Relaxed structures from a DFT study of WO(OH)Cl2 adsorbed on W(110)

They can include metastable forms and reference structures, such as a clean host or a free molecule. Learned potentials proposed many of the starting structures, and made any amorphous part.

A slab (Cl2HO2W65), relaxed in rev-vdW-DF2 with the first 32 atoms held:
70
Lattice="10.9878 0 0 -3.6626 10.3594 0 0 0 25" pbc="T T F"
W 0 0 6
W 2.747 0 6
W 5.494 0 6
W 8.241 0 6
W -0.916 2.59 6
W 1.831 2.59 6
W 4.578 2.59 6
W 7.325 2.59 6
W -1.831 5.18 6
W 0.916 5.18 6
W 3.663 5.18 6
W 6.41 5.18 6
W -2.747 7.769 6
W 0 7.769 6
W 2.747 7.769 6
W 5.494 7.769 6
W 0.916 1.295 8.243
W 3.663 1.295 8.243
W 6.41 1.295 8.243
W 9.156 1.295 8.243
W 0 3.885 8.243
W 2.747 3.885 8.243
W 5.494 3.885 8.243
W 8.241 3.885 8.243
W -0.916 6.475 8.243
W 1.831 6.475 8.243
W 4.578 6.475 8.243
W 7.325 6.475 8.243
W -1.831 9.064 8.243
W 0.916 9.064 8.243
W 3.663 9.064 8.243
W 6.41 9.064 8.243
W 10.048 2.551 10.438
W 2.739 0.001 10.499
W 5.484 0.011 10.487
W 1.822 2.583 10.497
W 4.556 2.606 10.494
W 7.311 2.596 10.479
W -1.82 5.177 10.49
W 0.927 5.184 10.49
W 3.65 5.199 10.492
W 6.41 5.18 10.483
W -2.724 7.758 10.498
W 0.017 7.754 10.512
W 2.757 7.792 10.468
W 5.51 7.771 10.486
W -3.652 10.348 10.493
W 4.571 10.357 10.495
W 9.123 1.283 12.616
W -0.061 3.835 12.591
W 8.191 3.881 12.629
W 4.621 6.498 12.624
W 0.908 9.109 12.647
W 3.672 9.08 12.632
W 0.939 1.267 12.7
W 3.658 1.306 12.659
W 6.394 1.31 12.656
W 5.496 3.898 12.656
W 7.335 6.466 12.652
W 1.873 6.566 12.748
W -1.828 9.055 12.659
W 6.421 9.052 12.653
W 2.791 3.893 12.82
W -0.909 6.431 12.801
W 0.962 4.92 14.719
O 2.557 3.969 14.818
Cl -0.001 2.478 14.867
O 1.917 6.7 14.878
H 2.803 6.692 15.295
Cl -1.033 6.149 15.391

A slab (Cl2HO2W65), relaxed in rev-vdW-DF2 with the first 32 atoms held:
70
Lattice="10.9878 0 0 -3.6626 10.3594 0 0 0 25" pbc="T T F"
W 0 0 6
W 2.747 0 6
W 5.494 0 6
W 8.241 0 6
W -0.916 2.59 6
W 1.831 2.59 6
W 4.578 2.59 6
W 7.325 2.59 6
W -1.831 5.18 6
W 0.916 5.18 6
W 3.663 5.18 6
W 6.41 5.18 6
W -2.747 7.769 6
W 0 7.769 6
W 2.747 7.769 6
W 5.494 7.769 6
W 0.916 1.295 8.243
W 3.663 1.295 8.243
W 6.41 1.295 8.243
W 9.156 1.295 8.243
W 0 3.885 8.243
W 2.747 3.885 8.243
W 5.494 3.885 8.243
W 8.241 3.885 8.243
W -0.916 6.475 8.243
W 1.831 6.475 8.243
W 4.578 6.475 8.243
W 7.325 6.475 8.243
W -1.831 9.064 8.243
W 0.916 9.064 8.243
W 3.663 9.064 8.243
W 6.41 9.064 8.243
W 7.302 10.331 10.439
W 2.74 0.001 10.488
W 5.47 0.02 10.504
W 8.23 0.005 10.489
W -0.909 2.585 10.486
W 1.844 2.588 10.497
W 4.568 2.601 10.497
W 7.322 2.591 10.488
W -1.81 5.167 10.5
W 0.929 5.165 10.501
W 3.668 5.191 10.467
W 6.422 5.18 10.486
W -2.739 7.761 10.49
W 0.003 7.764 10.487
W 2.74 7.779 10.484
W 5.489 7.763 10.491
W 0.887 1.269 12.625
W 9.14 1.283 12.638
W 5.534 3.891 12.636
W 8.246 3.873 12.648
W -0.905 6.472 12.649
W 1.829 6.519 12.639
W 4.6 6.505 12.615
W -1.835 9.049 12.637
W 6.414 9.073 12.633
W 6.411 1.298 12.659
W 2.783 3.962 12.701
W 7.341 6.478 12.655
W 0.91 9.07 12.653
W 3.661 9.078 12.661
W 0.007 3.86 12.802
W 3.665 1.279 12.893
O 3.437 1.379 14.856
W 1.74 2.173 14.878
Cl 3.061 4.266 15.111
Cl -0.077 3.867 15.306
H 0.003 0.385 15.538
O 0.763 0.907 15.859

A slab (Cl2HO2W65), relaxed in rev-vdW-DF2 with the first 32 atoms held:
70
Lattice="10.9878 0 0 -3.6626 10.3594 0 0 0 25" pbc="T T F"
W 0 0 6
W 2.747 0 6
W 5.494 0 6
W 8.241 0 6
W -0.916 2.59 6
W 1.831 2.59 6
W 4.578 2.59 6
W 7.325 2.59 6
W -1.831 5.18 6
W 0.916 5.18 6
W 3.663 5.18 6
W 6.41 5.18 6
W -2.747 7.769 6
W 0 7.769 6
W 2.747 7.769 6
W 5.494 7.769 6
W 0.916 1.295 8.243
W 3.663 1.295 8.243
W 6.41 1.295 8.243
W 9.156 1.295 8.243
W 0 3.885 8.243
W 2.747 3.885 8.243
W 5.494 3.885 8.243
W 8.241 3.885 8.243
W -0.916 6.475 8.243
W 1.831 6.475 8.243
W 4.578 6.475 8.243
W 7.325 6.475 8.243
W -1.831 9.064 8.243
W 0.916 9.064 8.243
W 3.663 9.064 8.243
W 6.41 9.064 8.243
W 0.002 0.003 10.492
W 5.492 0.004 10.485
W 8.236 0.006 10.487
W 1.821 2.575 10.466
W 4.556 2.607 10.501
W 7.311 2.599 10.492
W 10.065 2.59 10.486
W -1.827 5.179 10.485
W 0.94 5.164 10.501
W 3.659 5.174 10.497
W 6.402 5.192 10.487
W -2.74 7.766 10.487
W 0.013 7.759 10.492
W 2.761 7.767 10.487
W 5.51 7.793 10.453
W -0.913 10.352 10.486
W 0.898 1.27 12.636
W 3.647 1.267 12.636
W 6.405 1.296 12.64
W -0.021 3.86 12.636
W 8.246 3.889 12.639
W -0.913 6.471 12.64
W 7.34 6.49 12.643
W 0.919 9.07 12.639
W 3.673 9.083 12.643
W 6.406 9.059 12.64
W 9.145 1.296 12.66
W 5.51 3.905 12.745
W 1.845 6.496 12.745
W 4.601 6.506 12.693
W -1.827 9.054 12.66
W 2.709 3.833 12.806
O 2.763 3.908 14.755
W 3.857 5.453 14.927
Cl 5.686 3.867 15.239
Cl 1.753 6.652 15.238
H 5.171 7.32 16.086
O 4.625 6.539 16.282

A slab (Cl2HO2W65), relaxed in rev-vdW-DF2 with the first 32 atoms held:
70
Lattice="10.9878 0 0 -3.6626 10.3594 0 0 0 25" pbc="T T F"
W 0 0 6
W 2.747 0 6
W 5.494 0 6
W 8.241 0 6
W -0.916 2.59 6
W 1.831 2.59 6
W 4.578 2.59 6
W 7.325 2.59 6
W -1.831 5.18 6
W 0.916 5.18 6
W 3.663 5.18 6
W 6.41 5.18 6
W -2.747 7.769 6
W 0 7.769 6
W 2.747 7.769 6
W 5.494 7.769 6
W 0.916 1.295 8.243
W 3.663 1.295 8.243
W 6.41 1.295 8.243
W 9.156 1.295 8.243
W 0 3.885 8.243
W 2.747 3.885 8.243
W 5.494 3.885 8.243
W 8.241 3.885 8.243
W -0.916 6.475 8.243
W 1.831 6.475 8.243
W 4.578 6.475 8.243
W 7.325 6.475 8.243
W -1.831 9.064 8.243
W 0.916 9.064 8.243
W 3.663 9.064 8.243
W 6.41 9.064 8.243
W 2.764 0.029 10.464
W 5.497 0.001 10.495
W -0.915 2.592 10.486
W 1.831 2.598 10.487
W 4.578 2.606 10.484
W 7.331 2.579 10.486
W 0.891 5.196 10.499
W 3.647 5.183 10.48
W 6.395 5.167 10.466
W 9.137 5.184 10.5
W -2.737 7.754 10.498
W -0.006 7.775 10.508
W 2.751 7.765 10.48
W 5.507 7.759 10.497
W 4.586 10.35 10.483
W -3.658 10.357 10.492
W 6.431 1.294 12.64
W 5.478 3.862 12.609
W 8.24 3.856 12.636
W 4.529 6.477 12.64
W 0.86 1.334 12.651
W 3.634 1.314 12.673
W 9.168 1.273 12.665
W -0.012 3.894 12.664
W 2.728 3.866 12.652
W 7.275 6.424 12.729
W 1.826 6.475 12.656
W 0.996 9.027 12.651
W -1.86 9.115 12.673
W 3.691 9.072 12.652
W 6.433 9.07 12.695
W -0.908 6.463 12.851
Cl -0.201 9.976 14.592
O -1.018 6.798 14.874
W -2.583 7.748 14.859
Cl 6.744 6.119 15.244
H 7.378 9.935 15.77
O -3.043 9.175 16.009

A slab (Cl2HO2W65), relaxed in rev-vdW-DF2 with the first 32 atoms held:
70
Lattice="10.9878 0 0 -3.6626 10.3594 0 0 0 25" pbc="T T F"
W 0 0 6
W 2.747 0 6
W 5.494 0 6
W 8.241 0 6
W -0.916 2.59 6
W 1.831 2.59 6
W 4.578 2.59 6
W 7.325 2.59 6
W -1.831 5.18 6
W 0.916 5.18 6
W 3.663 5.18 6
W 6.41 5.18 6
W -2.747 7.769 6
W 0 7.769 6
W 2.747 7.769 6
W 5.494 7.769 6
W 0.916 1.295 8.243
W 3.663 1.295 8.243
W 6.41 1.295 8.243
W 9.156 1.295 8.243
W 0 3.885 8.243
W 2.747 3.885 8.243
W 5.494 3.885 8.243
W 8.241 3.885 8.243
W -0.916 6.475 8.243
W 1.831 6.475 8.243
W 4.578 6.475 8.243
W 7.325 6.475 8.243
W -1.831 9.064 8.243
W 0.916 9.064 8.243
W 3.663 9.064 8.243
W 6.41 9.064 8.243
W 8.22 0.017 10.495
W 10.981 0.001 10.488
W 1.834 2.587 10.49
W 4.595 2.588 10.495
W 7.31 2.607 10.5
W 10.07 2.589 10.484
W -1.821 5.183 10.487
W 0.928 5.177 10.484
W 3.679 5.165 10.505
W 6.415 5.196 10.475
W 0.001 7.766 10.495
W 2.749 7.767 10.48
W 5.49 7.781 10.482
W 8.228 7.767 10.488
W -0.939 10.331 10.458
W 1.823 10.358 10.5
W 0.86 1.331 12.648
W 3.609 1.305 12.647
W 8.267 3.906 12.63
W -0.91 6.46 12.645
W 4.57 6.521 12.642
W 7.34 6.497 12.634
W 9.145 1.308 12.661
W 0.023 3.885 12.658
W 2.752 3.865 12.701
W 1.835 6.452 12.653
W 0.971 9.007 12.654
W -1.856 9.084 12.671
W 3.662 9.066 12.652
W 6.416 9.085 12.655
W 6.427 1.282 12.817
W 5.522 3.962 12.767
Cl -0.244 9.89 14.635
O 6.096 1.285 14.844
W 4.61 2.347 14.842
O 5.569 4.085 14.898
H 6.414 4.164 15.391
Cl 2.915 2.638 16.36
